Relaxed crystal structures

Mn2As2Se5 (P63/mmc), relaxed in r2SCAN+rVV10:
{"group": "P6_3/mmc", "cell": {"a": 3.793, "c": 31.211}, "sites": [["Se", "2b", 0, 0, 0.25], ["Mn", "4f", "1/3", "2/3", 0.1998], ["Se", "4f", "2/3", "1/3", 0.1514], ["As", "4e", 0, 0, 0.0932], ["Se", "4f", "1/3", "2/3", 0.0479]]}

Mn2As2Se5 (P-1), relaxed in r2SCAN+rVV10:
{"group": "P-1", "cell": {"a": 3.96, "b": 6.609, "c": 16.197, "alpha": 93.97, "beta": 90.13, "gamma": 107.39}, "sites": [["Mn", "1a", 0, 0, 0], ["Mn", "1f", 0.5, 0, 0.5], ["Mn", "2i", 0.1129, 0.0731, 0.2916], ["As", "2i", 0.1573, 0.4907, 0.6198], ["As", "2i", 0.2185, 0.591, 0.1072], ["Se", "2i", 0.0854, 0.1443, 0.8538], ["Se", "2i", 0.097, 0.2387, 0.4424], ["Se", "2i", 0.2781, 0.6928, 0.7541], ["Se", "2i", 0.3385, 0.7104, 0.966], ["Se", "2i", 0.3835, 0.7857, 0.3504]]}
